Relaxed structures from a DFT study of the Σ17 (223)[1-10] symmetric tilt grain boundary in rock-salt TaC

They can include metastable forms and reference structures, such as a clean host or a free molecule. Learned potentials proposed many of the starting structures, and made any amorphous part.

One form of the boundary (44 C and 44 Ta atoms), relaxed in r2SCAN:
88
Lattice="3.155 0 0 0 13.0085 0 0 0 24.2819" pbc="T T T"
C 0.789 5.198 0.038
Ta 2.366 11.66 0.074
C 2.366 2.548 0.539
Ta 0.789 8.938 0.623
C 0.789 12.801 1.099
Ta 2.366 6.303 1.191
Ta 0.789 3.651 1.706
C 2.366 10.093 1.683
Ta 2.366 0.987 2.088
C 0.789 7.45 2.27
C 2.366 4.769 2.809
Ta 0.789 11.232 2.798
C 0.789 2.171 3.224
Ta 2.366 8.606 3.318
Ta 0.789 5.924 3.83
C 2.366 12.336 3.817
Ta 2.366 3.252 4.423
C 0.789 9.849 4.426
Ta 0.789 0.566 4.53
C 2.366 6.954 5.063
C 2.366 1.524 5.847
C 0.789 4.161 5.847
Ta 0.789 8.258 5.847
Ta 2.366 10.847 5.847
C 2.366 6.954 6.63
Ta 0.789 0.566 7.163
Ta 2.366 3.252 7.27
C 0.789 9.849 7.268
Ta 0.789 5.924 7.864
C 2.366 12.336 7.876
Ta 2.366 8.606 8.375
C 0.789 2.171 8.469
C 2.366 4.769 8.885
Ta 0.789 11.232 8.895
C 0.789 7.45 9.424
Ta 2.366 0.987 9.605
Ta 0.789 3.651 9.987
C 2.366 10.093 10.011
Ta 2.366 6.303 10.502
C 0.789 12.801 10.595
Ta 0.789 8.938 11.07
C 2.366 2.548 11.155
Ta 2.366 11.66 11.62
C 0.789 5.198 11.655
Ta 0.789 1.348 12.215
C 2.366 7.81 12.179
C 0.789 10.461 12.68
Ta 2.366 4.071 12.764
C 2.366 0.208 13.24
Ta 0.789 6.706 13.332
C 0.789 2.916 13.824
Ta 2.366 9.357 13.847
Ta 0.789 12.022 14.229
C 2.366 5.559 14.411
Ta 2.366 1.776 14.939
C 0.789 8.239 14.95
C 2.366 10.838 15.365
Ta 0.789 4.402 15.459
C 0.789 0.672 15.958
Ta 2.366 7.085 15.971
C 2.366 3.16 16.567
Ta 0.789 9.757 16.564
Ta 2.366 12.443 16.671
C 0.789 6.054 17.204
Ta 0.789 2.162 17.988
Ta 2.366 4.751 17.988
C 2.366 8.848 17.988
C 0.789 11.485 17.988
C 0.789 6.054 18.771
Ta 2.366 12.443 19.304
C 2.366 3.16 19.409
Ta 0.789 9.757 19.411
C 0.789 0.672 20.017
Ta 2.366 7.085 20.005
Ta 0.789 4.402 20.516
C 2.366 10.838 20.61
Ta 2.366 1.776 21.036
C 0.789 8.239 21.026
C 2.366 5.559 21.565
Ta 0.789 12.022 21.746
Ta 2.366 9.357 22.128
C 0.789 2.916 22.152
Ta 0.789 6.706 22.643
C 2.366 0.208 22.736
Ta 2.366 4.071 23.211
C 0.789 10.461 23.296
Ta 0.789 1.348 23.761
C 2.366 7.81 23.796

One form of the boundary (42 C and 42 Ta atoms), relaxed in r2SCAN:
84
Lattice="3.155 0 0 0 13.0085 0 0 0 23.1895" pbc="T T T"
C 0.789 1.356 0.237
Ta 2.366 7.802 0.191
C 2.366 11.652 0.731
Ta 0.789 5.206 0.777
Ta 2.366 2.531 1.278
C 0.789 8.942 1.28
C 2.366 6.324 1.884
Ta 0.789 12.769 1.855
Ta 2.366 10.111 2.341
C 0.789 3.711 2.402
C 2.366 0.944 2.869
Ta 0.789 7.491 2.971
C 0.789 11.219 3.403
Ta 2.366 4.86 3.578
Ta 0.789 2.129 3.879
C 2.366 8.534 4.092
Ta 2.366 12.307 4.452
C 0.789 5.985 4.808
C 2.366 3.316 4.948
Ta 0.789 9.736 4.91
C 0.789 0.43 5.515
Ta 2.366 1.693 6.282
Ta 0.789 4.28 6.282
Ta 2.366 6.873 6.282
C 2.366 10.777 6.282
C 0.789 0.43 7.048
C 2.366 3.316 7.615
Ta 0.789 9.736 7.653
C 0.789 5.985 7.756
Ta 2.366 12.307 8.111
C 2.366 8.534 8.471
Ta 0.789 2.129 8.684
Ta 2.366 4.86 8.985
C 0.789 11.219 9.16
Ta 0.789 7.491 9.592
C 2.366 0.944 9.694
C 0.789 3.711 10.161
Ta 2.366 10.111 10.222
C 2.366 6.324 10.679
Ta 0.789 12.769 10.708
Ta 2.366 2.531 11.285
C 0.789 8.942 11.283
Ta 0.789 5.206 11.786
C 2.366 11.652 11.832
C 0.789 1.356 12.326
Ta 2.366 7.802 12.372
C 2.366 4.067 12.875
Ta 0.789 10.477 12.873
Ta 2.366 0.239 13.45
C 0.789 6.685 13.479
Ta 0.789 2.897 13.936
C 2.366 9.298 13.996
C 0.789 12.064 14.463
Ta 2.366 5.517 14.566
C 2.366 1.79 14.998
Ta 0.789 8.148 15.172
Ta 2.366 10.88 15.473
C 0.789 4.474 15.687
Ta 0.789 0.701 16.047
C 2.366 7.023 16.402
Ta 2.366 3.272 16.504
C 0.789 9.693 16.542
C 2.366 12.579 17.11
C 0.789 2.232 17.876
Ta 0.789 6.136 17.876
Ta 2.366 8.728 17.876
Ta 0.789 11.316 17.876
C 2.366 12.579 18.643
Ta 2.366 3.272 19.248
C 0.789 9.693 19.21
C 2.366 7.023 19.35
Ta 0.789 0.701 19.705
C 0.789 4.474 20.066
Ta 2.366 10.88 20.279
Ta 0.789 8.148 20.58
C 2.366 1.79 20.755
Ta 2.366 5.517 21.186
C 0.789 12.064 21.289
Ta 0.789 2.897 21.816
C 2.366 9.298 21.756
Ta 2.366 0.239 22.303
C 0.789 6.685 22.274
C 2.366 4.067 22.877
Ta 0.789 10.477 22.879

One form of the boundary (44 C and 44 Ta atoms), relaxed in r2SCAN:
88
Lattice="3.155 0 0 0 13.0085 0 0 0 24.058" pbc="T T T"
C 1.578 1.92 0.252
Ta 0 8.393 0.263
C 0 12.262 0.775
Ta 1.578 5.737 0.889
C 1.578 9.601 1.332
Ta 0 3.058 1.392
Ta 1.578 0.375 1.869
C 0 6.848 1.942
C 1.578 4.214 2.441
Ta 0 10.744 2.465
C 0 1.532 2.91
Ta 1.578 8.091 2.862
Ta 0 5.26 3.59
C 1.578 11.853 3.554
C 0 9.257 4.002
Ta 1.578 2.734 4.07
Ta 0 0.035 4.464
Ta 1.578 10.287 5.145
C 1.578 6.102 5.163
C 1.578 4.662 5.307
Ta 0 7.682 5.374
C 0 2.084 5.474
C 1.578 8.589 6.546
Ta 1.578 1.177 6.646
C 0 11.166 6.713
Ta 0 3.783 6.875
C 0 12.606 6.857
Ta 1.578 6.539 7.556
Ta 0 9.238 7.95
C 1.578 2.752 8.018
Ta 1.578 11.764 8.43
C 0 5.349 8.466
C 1.578 8.036 9.11
Ta 0 1.587 9.158
Ta 1.578 4.24 9.555
C 0 10.718 9.578
C 1.578 0.344 10.077
Ta 0 6.879 10.151
Ta 1.578 9.562 10.628
C 0 3.097 10.687
Ta 0 12.241 11.131
C 1.578 5.758 11.245
Ta 1.578 1.889 11.757
C 0 8.424 11.768
Ta 0 4.615 12.292
C 1.578 11.088 12.281
C 0 0.746 12.804
Ta 1.578 7.271 12.918
C 1.578 3.407 13.361
Ta 0 9.951 13.421
Ta 1.578 12.633 13.898
C 0 6.16 13.971
Ta 0 2.264 14.494
C 1.578 8.795 14.47
Ta 1.578 4.917 14.891
C 0 11.477 14.939
C 1.578 1.155 15.583
Ta 0 7.749 15.619
C 0 3.752 16.031
Ta 1.578 10.275 16.099
Ta 0 12.974 16.493
Ta 1.578 2.722 17.174
C 1.578 6.906 17.192
C 1.578 8.347 17.336
Ta 0 5.327 17.403
C 0 10.924 17.503
C 1.578 4.42 18.575
C 0 1.842 18.742
Ta 1.578 11.831 18.675
C 0 0.402 18.886
Ta 0 9.226 18.904
Ta 1.578 6.47 19.585
Ta 0 3.77 19.979
C 1.578 10.256 20.047
Ta 1.578 1.244 20.459
C 0 7.66 20.495
C 1.578 4.972 21.139
Ta 0 11.421 21.187
C 0 2.29 21.607
Ta 1.578 8.769 21.584
C 1.578 12.665 22.107
Ta 0 6.129 22.18
Ta 1.578 3.447 22.657
C 0 9.912 22.716
Ta 0 0.767 23.16
C 1.578 7.25 23.274
C 0 4.584 23.797
Ta 1.578 11.119 23.786

One form of the boundary (88 C and 88 Ta atoms), relaxed in r2SCAN:
176
Lattice="6.31 0 0 0 13.0085 0 0 0 24.4458" pbc="T T T"
Ta 1.588 10.929 0.045
Ta 4.733 10.947 0.021
C 1.582 1.706 0.468
C 4.742 1.709 0.467
Ta 3.167 8.221 0.574
Ta 6.304 8.256 0.557
Ta 4.78 5.536 1.111
Ta 1.575 5.557 1.098
C 0.007 12.087 1.054
C 3.16 12.092 1.052
Ta 0.012 2.867 1.578
Ta 3.149 2.867 1.57
C 1.58 9.447 1.634
C 4.738 9.426 1.662
Ta 1.589 0.21 2.138
Ta 4.729 0.193 2.138
C 3.16 6.724 2.146
C 6.306 6.73 2.166
C 1.6 3.987 2.64
C 4.726 3.999 2.657
Ta 0.006 10.617 2.768
Ta 3.166 10.591 2.768
C 3.165 1.306 3.163
C 0.006 1.354 3.205
Ta 1.541 7.932 3.195
Ta 4.739 7.895 3.253
Ta 3.108 5.262 3.637
Ta 0.08 5.089 3.75
C 1.577 11.722 3.888
C 4.742 11.72 3.885
Ta 1.662 2.499 4.226
Ta 4.688 2.487 4.202
C 3.154 9.079 4.372
C 6.302 9.069 4.377
C 1.587 6.287 4.784
Ta 0.006 12.92 4.826
Ta 3.16 12.887 4.824
C 4.721 6.151 4.865
C 0.027 3.631 5.26
Ta 1.571 10.124 5.521
Ta 4.742 10.14 5.514
C 0.009 2.308 5.821
C 3.171 2.345 5.792
Ta 0.021 7.411 5.777
Ta 3.104 7.446 5.776
C 4.596 5.707 6.23
C 1.561 8.542 6.937
C 4.726 8.552 6.923
Ta 4.701 1.335 6.977
Ta 1.628 1.356 6.987
C 0.009 11.284 6.979
C 3.145 11.262 6.971
C 0.001 12.737 7.172
C 3.153 12.702 7.171
Ta 3.2 3.996 7.438
Ta 6.296 4.009 7.444
Ta 4.713 6.671 8.113
Ta 1.559 6.707 8.15
Ta 3.154 9.36 8.311
Ta 6.299 9.366 8.31
C 1.572 2.92 8.438
C 4.735 2.923 8.429
Ta 1.574 11.93 8.79
Ta 4.728 11.906 8.758
C 3.15 5.515 9.028
C 6.293 5.507 9.042
Ta 3.155 1.774 9.584
Ta 6.297 1.776 9.579
C 1.57 8.236 9.581
C 4.725 8.246 9.587
C 3.153 10.902 9.943
C 6.305 10.906 9.942
Ta 1.581 4.379 10.054
Ta 4.724 4.397 10.078
C 1.572 0.522 10.482
C 4.728 0.524 10.487
Ta 3.145 7.066 10.66
Ta 6.309 7.066 10.654
Ta 1.574 9.766 11.029
Ta 4.733 9.78 11.033
C 3.149 3.231 11.161
C 6.305 3.222 11.152
Ta 3.155 12.442 11.547
Ta 6.3 12.451 11.55
C 1.573 5.909 11.72
C 4.73 5.906 11.719
Ta 1.577 2.061 12.244
C 3.147 8.624 12.197
C 6.302 8.633 12.194
Ta 4.722 2.08 12.268
C 1.568 11.299 12.69
C 4.728 11.302 12.691
Ta 0.006 4.753 12.78
Ta 3.143 4.787 12.797
C 3.15 0.917 13.274
C 6.303 0.921 13.276
Ta 1.53 7.472 13.334
Ta 4.735 7.451 13.321
Ta 3.161 10.141 13.792
Ta 6.298 10.141 13.801
C 1.572 3.582 13.885
C 4.73 3.561 13.857
C 0.004 6.279 14.389
C 3.15 6.284 14.369
Ta 1.581 12.816 14.361
Ta 4.721 12.799 14.361
C 1.584 9.01 14.88
C 4.71 9.021 14.863
Ta 3.144 2.417 14.991
Ta 6.304 2.391 14.991
Ta 4.769 5.076 15.418
C 3.145 11.703 15.386
C 6.304 11.654 15.428
Ta 1.571 5.113 15.476
Ta 3.202 7.746 15.86
Ta 6.23 7.92 15.973
C 1.568 1.289 16.108
C 4.733 1.286 16.111
Ta 1.622 10.521 16.425
Ta 4.648 10.509 16.449
C 0.008 3.939 16.6
C 3.156 3.93 16.595
Ta 3.15 0.121 17.047
Ta 6.304 0.089 17.049
C 4.723 6.721 17.007
C 1.589 6.857 17.088
C 6.283 9.378 17.483
Ta 1.568 2.869 17.737
Ta 4.739 2.884 17.744
Ta 3.206 5.563 17.999
Ta 6.289 5.598 18
C 3.139 10.664 18.015
C 6.301 10.701 18.044
C 1.714 7.302 18.453
C 1.584 4.457 19.146
C 3.165 1.747 19.194
C 6.301 1.724 19.202
C 4.749 4.466 19.16
Ta 1.609 11.674 19.2
Ta 4.683 11.653 19.209
C 3.157 0.306 19.394
C 6.309 0.272 19.395
Ta 0.014 8.999 19.667
Ta 3.11 9.012 19.661
Ta 1.597 6.338 20.336
Ta 4.751 6.302 20.373
Ta 0.012 3.643 20.533
Ta 3.156 3.648 20.534
C 1.575 10.085 20.652
C 4.738 10.089 20.661
Ta 1.583 1.103 20.981
Ta 4.736 1.078 21.013
C 0.017 7.501 21.265
C 3.16 7.493 21.251
C 1.585 4.763 21.81
C 4.74 4.773 21.803
Ta 0.013 11.232 21.802
Ta 3.155 11.235 21.807
C 0.005 2.103 22.165
C 3.157 2.107 22.166
Ta 1.587 8.611 22.301
Ta 4.729 8.629 22.277
C 1.582 12.485 22.71
C 4.738 12.486 22.704
Ta 0.001 5.942 22.877
Ta 3.165 5.942 22.882
Ta 1.577 3.228 23.256
Ta 4.736 3.243 23.252
C 0.005 9.786 23.375
C 3.161 9.777 23.384
Ta 0.01 0.558 23.773
Ta 3.155 0.567 23.77
C 1.58 7.103 23.942
C 4.737 7.1 23.943
C 0.008 4.376 24.416
C 3.163 4.384 24.42

The cleaved cell (44 C and 44 Ta atoms, net moment 0.8 μB), relaxed in r2SCAN:
88
Lattice="3.155 0 0 0 13.0085 0 0 0 37.282" pbc="T T F"
Ta 0.789 8.308 6.605
C 0.789 4.324 7.017
C 2.366 7.144 7.337
Ta 0.789 0.596 7.666
Ta 2.366 3.379 7.88
C 0.789 9.702 7.975
Ta 0.789 5.924 8.347
C 2.366 12.462 8.438
C 0.789 2.066 9.036
Ta 2.366 8.61 9.131
C 2.366 4.738 9.534
Ta 0.789 11.227 9.468
C 0.789 7.388 10.09
Ta 2.366 0.954 10.214
Ta 0.789 3.57 10.618
C 2.366 10.13 10.635
Ta 2.366 6.277 11.144
C 0.789 12.798 11.21
Ta 0.789 8.958 11.713
C 2.366 2.505 11.757
Ta 2.366 11.629 12.188
C 0.789 5.165 12.274
Ta 0.789 1.354 12.847
C 2.366 7.797 12.803
C 0.789 10.473 13.313
Ta 2.366 4.032 13.355
C 2.366 0.182 13.855
Ta 0.789 6.685 13.962
C 0.789 2.9 14.453
Ta 2.366 9.338 14.472
Ta 0.789 12.017 14.864
C 2.366 5.539 15.028
Ta 2.366 1.754 15.571
C 0.789 8.225 15.566
C 2.366 10.82 15.985
Ta 0.789 4.39 16.072
C 0.789 0.661 16.59
Ta 2.366 7.09 16.612
C 2.366 3.155 17.186
Ta 0.789 9.741 17.174
Ta 2.366 12.427 17.294
C 0.789 6.029 17.82
Ta 0.789 2.134 18.581
Ta 2.366 4.732 18.616
C 2.366 8.797 18.618
C 0.789 11.463 18.61
C 0.789 6.033 19.393
Ta 2.366 12.418 19.923
C 2.366 3.134 20.018
Ta 0.789 9.742 20.025
C 0.789 0.646 20.644
Ta 2.366 7.109 20.592
Ta 0.789 4.378 21.134
C 2.366 10.833 21.234
Ta 2.366 1.762 21.643
C 0.789 8.217 21.658
C 2.366 5.555 22.159
Ta 0.789 12.006 22.374
Ta 2.366 9.342 22.743
C 0.789 2.892 22.77
Ta 0.789 6.677 23.282
C 2.366 0.201 23.35
Ta 2.366 4.057 23.816
C 0.789 10.458 23.914
Ta 0.789 1.339 24.398
C 2.366 7.818 24.416
C 0.789 5.175 24.922
Ta 2.366 11.653 24.954
C 2.366 2.499 25.457
Ta 0.789 8.978 25.533
Ta 2.366 6.254 26.045
C 0.789 12.835 26.012
Ta 0.789 3.656 26.523
C 2.366 10.1 26.592
Ta 2.366 0.931 27.13
C 0.789 7.424 27.146
Ta 0.789 11.305 27.556
C 2.366 4.771 27.653
C 0.789 2.119 28.182
Ta 2.366 8.59 28.356
C 2.366 12.445 28.737
Ta 0.789 6.023 28.771
Ta 2.366 3.182 29.169
C 0.789 9.836 29.346
C 2.366 7.015 29.647
Ta 0.789 0.759 29.907
Ta 2.366 10.992 30.126
C 2.366 1.805 30.677

The cleaved cell (44 C and 44 Ta atoms, net moment 0.8 μB), relaxed in r2SCAN:
88
Lattice="3.155 0 0 0 13.0085 0 0 0 37.282" pbc="T T F"
C 2.366 1.734 6.831
Ta 0.789 8.196 6.86
C 2.366 7.034 7.583
Ta 0.789 0.73 7.718
Ta 2.366 3.188 8.238
C 0.789 9.649 8.193
C 2.366 12.428 8.71
Ta 0.789 5.96 8.784
C 0.789 2.143 9.265
Ta 2.366 8.584 9.361
Ta 0.789 11.238 9.598
C 2.366 4.776 9.825
Ta 2.366 0.982 10.426
C 0.789 7.389 10.361
C 2.366 10.147 10.847
Ta 0.789 3.66 10.884
Ta 2.366 6.283 11.447
C 0.789 12.811 11.4
C 2.366 2.518 12.004
Ta 0.789 8.948 11.953
Ta 2.366 11.645 12.41
C 0.789 5.175 12.559
Ta 0.789 1.353 13.098
C 2.366 7.813 13.073
C 0.789 10.483 13.53
Ta 2.366 4.023 13.628
C 2.366 0.191 14.081
Ta 0.789 6.706 14.237
C 0.789 2.914 14.707
Ta 2.366 9.353 14.713
Ta 0.789 12.039 15.059
C 2.366 5.554 15.3
Ta 2.366 1.762 15.795
C 0.789 8.242 15.813
C 2.366 10.852 16.213
Ta 0.789 4.399 16.342
C 0.789 0.665 16.822
Ta 2.366 7.131 16.887
C 2.366 3.145 17.448
Ta 0.789 9.75 17.41
Ta 2.366 12.434 17.527
C 0.789 6.04 18.075
C 2.366 8.824 18.818
C 0.789 11.473 18.846
Ta 0.789 2.157 18.861
Ta 2.366 4.743 18.872
C 0.789 6.039 19.65
Ta 2.366 12.425 20.163
C 2.366 3.151 20.283
Ta 0.789 9.729 20.261
C 0.789 0.656 20.875
Ta 2.366 7.053 20.893
Ta 0.789 4.376 21.402
C 2.366 10.816 21.452
Ta 2.366 1.753 21.897
C 0.789 8.215 21.904
C 2.366 5.546 22.444
Ta 0.789 11.998 22.594
C 0.789 2.895 23.023
Ta 2.366 9.344 22.989
C 2.366 0.211 23.578
Ta 0.789 6.684 23.553
Ta 2.366 4.061 24.08
C 0.789 10.451 24.135
Ta 0.789 1.354 24.634
C 2.366 7.803 24.692
Ta 2.366 11.658 25.145
C 0.789 5.175 25.222
C 2.366 2.499 25.707
Ta 0.789 8.993 25.736
C 0.789 12.82 26.22
Ta 2.366 6.258 26.388
Ta 0.789 3.562 26.827
C 2.366 10.124 26.803
Ta 2.366 0.936 27.329
C 0.789 7.449 27.394
Ta 0.789 11.325 27.823
C 2.366 4.748 27.929
C 0.789 2.051 28.427
Ta 2.366 8.558 28.57
C 2.366 12.455 28.945
Ta 0.789 5.981 29.218
Ta 2.366 3.371 29.567
C 0.789 9.849 29.578
Ta 0.789 0.565 29.874
C 2.366 7.089 29.936
Ta 2.366 10.962 30.382
C 0.789 4.295 30.451
